Relaxed structures: Al4Te3SeAt4

Hydrostatic pressure was applied to Al4Te3SeAt4. The atoms and the lattice relaxed at each pressure.

Al4Te3SeAt4 (P1), relaxed in HSE06+D3 (VASP):
12
Lattice="-7.9143 -2.073 0.8131 0.025 8.2027 0.0059 1.9651 4.1032 -7.3349" pbc="T T T"
Al -3.188 6.193 -6.403
Al -3.183 10.204 -6.401
Te -0.598 6.13 -5.798
Te -0.592 10.252 -5.794
At -4.837 2.038 -4.417
At -4.838 6.149 -4.433
At -1.262 4.087 -2.187
At -1.023 8.175 -2.122
Te -5.319 -0.003 -0.748
Se -5.205 4.095 -0.509
Al -2.717 -0.012 -0.167
Al -2.783 4.09 -0.116

Al4Te3SeAt4 (P1), relaxed in LDA (CP2K):
12
Lattice="-7.6338 -2.0495 0.9771 0.0223 8.1169 0.0071 2.0807 4.058 -7.008" pbc="T T T"
Al -2.945 6.128 -6.008
Al -2.947 10.097 -6.013
Te -0.368 6.064 -5.386
Te -0.37 10.147 -5.381
At -4.563 2.021 -3.991
At -4.558 6.076 -3.998
At -1.07 4.045 -2.062
At -0.892 8.078 -2.046
Te -5.175 0.003 -0.686
Se -5.062 4.053 -0.462
Al -2.587 -0.011 -0.084
Al -2.647 4.051 -0.026

Al4Te3SeAt4 (P1), at 0.5 GPa, relaxed in HSE06+D3 (VASP):
12
Lattice="-7.776 -2.0569 1.0023 0.0181 8.1618 0.0043 2.1217 4.0816 -7.1353" pbc="T T T"
Al -2.971 6.164 -6.114
Al -2.972 10.155 -6.117
Te -0.384 6.098 -5.504
Te -0.385 10.208 -5.501
At -4.601 2.033 -4.121
At -4.602 6.117 -4.133
At -1.159 4.073 -2.06
At -0.981 8.131 -2.039
Te -5.254 0.002 -0.658
Se -5.137 4.076 -0.432
Al -2.655 -0.01 -0.074
Al -2.715 4.073 -0.019

Al4Te3SeAt4 (P1), at 0.5 GPa, relaxed in rVV10 (our DFT code):
12
Lattice="-7.7735 -2.0843 1.188 0.0156 8.2809 0.0062 2.3106 4.1384 -6.9883" pbc="T T T"
Al -2.815 6.254 -5.856
Al -2.818 10.299 -5.864
Te -0.174 6.188 -5.261
Te -0.181 10.355 -5.259
At -4.46 2.066 -3.806
At -4.459 6.199 -3.808
At -1.05 4.136 -1.996
At -0.929 8.247 -2.011
Te -5.293 0.005 -0.579
Se -5.168 4.134 -0.364
Al -2.642 -0.006 -0.009
Al -2.695 4.134 0.049

Al4Te3SeAt4 (P1), at 0.5 GPa, relaxed in r2SCAN+D3(BJ) (our DFT code):
12
Lattice="-7.753 -2.0556 1.1221 0.0133 8.1746 0.0049 2.2343 4.086 -7.0522" pbc="T T T"
Al -2.855 6.175 -5.974
Al -2.859 10.169 -5.978
Te -0.26 6.108 -5.362
Te -0.266 10.224 -5.36
At -4.476 2.037 -3.966
At -4.477 6.126 -3.973
At -1.116 4.081 -1.99
At -0.978 8.147 -1.991
Te -5.256 0.004 -0.6
Se -5.134 4.084 -0.379
Al -2.648 -0.006 -0.017
Al -2.706 4.081 0.04

Al4Te3SeAt4 (P1), at 0.5 GPa, relaxed in LDA (CP2K):
12
Lattice="-7.563 -2.038 1.1065 0.0176 8.0874 0.006 2.1893 4.0426 -6.9055" pbc="T T T"
Al -2.815 10.059 -5.855
Al -2.809 6.109 -5.845
Te -0.235 6.044 -5.219
Te -0.242 10.112 -5.215
At -4.404 2.018 -3.815
At -4.401 6.053 -3.82
At -1.019 4.036 -1.984
At -0.877 8.05 -1.988
Te -5.139 0.006 -0.624
Se -5.027 4.037 -0.411
Al -2.556 -0.008 -0.018
Al -2.614 4.038 0.036

Al4Te3SeAt4 (P1), at 1 GPa, relaxed in HSE06+D3 (VASP):
12
Lattice="-7.6859 -2.05 1.1018 0.02 8.1272 0.0058 2.2045 4.0633 -7.0103" pbc="T T T"
Al -2.844 6.135 -5.944
Al -2.847 10.108 -5.949
Te -0.262 6.071 -5.326
Te -0.267 10.164 -5.325
At -4.462 6.089 -3.951
At -4.465 2.019 -3.945
At -1.096 4.057 -1.993
At -0.946 8.096 -1.99
Te -5.207 0 -0.613
Se -5.088 4.056 -0.391
Al -2.615 -0.008 -0.024
Al -2.669 4.056 0.034

Al4Te3SeAt4 (P1), at 1 GPa, relaxed in rVV10 (our DFT code):
12
Lattice="-7.7216 -2.0727 1.2359 0.0126 8.2453 0.0057 2.3476 4.1201 -6.9183" pbc="T T T"
Al -2.75 6.228 -5.76
Al -2.758 10.255 -5.773
Te -0.112 6.164 -5.17
Te -0.124 10.309 -5.171
At -4.388 2.061 -3.71
At -4.389 6.171 -3.711
At -1.019 4.121 -1.965
At -0.912 8.211 -1.983
Te -5.268 0.008 -0.551
Se -5.148 4.116 -0.345
Al -2.622 -0.004 0.014
Al -2.677 4.117 0.067

Al4Te3SeAt4 (P1), at 1 GPa, relaxed in r2SCAN+D3(BJ) (our DFT code):
12
Lattice="-7.6826 -2.0423 1.1799 0.0076 8.1417 0.004 2.2765 4.0685 -6.9609" pbc="T T T"
Al -2.778 6.153 -5.854
Al -2.788 10.129 -5.862
Te -0.188 6.085 -5.241
Te -0.201 10.183 -5.243
At -4.387 2.029 -3.841
At -4.393 6.106 -3.847
At -0.959 8.115 -1.963
At -1.073 4.067 -1.949
Te -5.22 0.007 -0.574
Se -5.105 4.071 -0.36
Al -2.62 -0.003 0.009
Al -2.678 4.066 0.063

Al4Te3SeAt4 (P1), at 1 GPa, relaxed in LDA (CP2K):
12
Lattice="-7.506 -2.0246 1.1824 0.0117 8.0551 0.0046 2.2487 4.0258 -6.8311" pbc="T T T"
Al -2.726 6.087 -5.734
Al -2.737 10.02 -5.749
Te -0.152 6.024 -5.109
Te -0.167 10.07 -5.108
At -4.303 2.015 -3.698
At -4.303 6.03 -3.7
At -0.861 8.02 -1.951
At -0.984 4.024 -1.937
Te -5.11 0.01 -0.587
Se -5.004 4.022 -0.384
Al -2.531 -0.005 0.022
Al -2.594 4.023 0.07

Al4Te3SeAt4 (P1), at 2 GPa, relaxed in HSE06+D3 (VASP):
12
Lattice="-7.5594 -2.0267 1.2207 0.013 8.0587 0.0042 2.2941 4.0284 -6.8541" pbc="T T T"
Al -2.695 6.088 -5.734
Al -2.706 10.024 -5.749
Te -0.122 6.024 -5.105
Te -0.135 10.078 -5.11
At -4.293 2.009 -3.727
At -4.292 6.037 -3.728
At -1.019 4.028 -1.914
At -0.903 8.027 -1.927
Te -5.143 0.007 -0.56
Se -5.029 4.022 -0.351
Al -2.56 -0.005 0.04
Al -2.616 4.023 0.09

Al4Te3SeAt4 (P1), at 2 GPa, relaxed in rVV10 (our DFT code):
12
Lattice="-7.6406 -2.0531 1.2971 0.008 8.1832 0.0046 2.3932 4.0886 -6.8098" pbc="T T T"
Al -2.661 6.185 -5.614
Al -2.675 10.176 -5.637
Te -0.027 6.123 -5.038
Te -0.049 10.229 -5.046
At -4.287 2.047 -3.569
At -4.292 6.128 -3.566
At -0.973 4.092 -1.925
At -0.885 8.151 -1.946
Te -5.228 0.014 -0.511
Se -5.118 4.083 -0.321
Al -2.592 -0.001 0.043
Al -2.652 4.086 0.082

Al4Te3SeAt4 (P1), at 2 GPa, relaxed in r2SCAN+D3(BJ) (our DFT code):
12
Lattice="-7.584 -2.0297 1.2513 0.0112 8.0784 0.0051 2.3324 4.0369 -6.8304" pbc="T T T"
Al -2.67 6.103 -5.686
Al -2.681 10.045 -5.702
Te -0.085 6.042 -5.08
Te -0.1 10.1 -5.083
At -4.267 2.017 -3.673
At -4.269 6.049 -3.672
At -1.012 4.038 -1.901
At -0.913 8.049 -1.918
Te -5.172 0.008 -0.534
Se -5.057 4.031 -0.334
Al -2.58 -0.002 0.047
Al -2.636 4.034 0.091

Al4Te3SeAt4 (P1), at 2 GPa, relaxed in LDA (CP2K):
12
Lattice="-7.4208 -2.0096 1.2604 0.0111 8.0002 0.0092 2.3085 3.9942 -6.7276" pbc="T T T"
Al -2.628 6.043 -5.592
Al -2.648 9.943 -5.618
Te -0.059 5.985 -4.962
Te -0.085 9.994 -4.965
At -4.182 2.001 -3.551
At -4.182 5.983 -3.543
At -0.93 4 -1.886
At -0.829 7.964 -1.898
Te -5.056 0.014 -0.548
Se -4.962 3.988 -0.358
Al -2.489 -0.001 0.07
Al -2.558 3.995 0.104
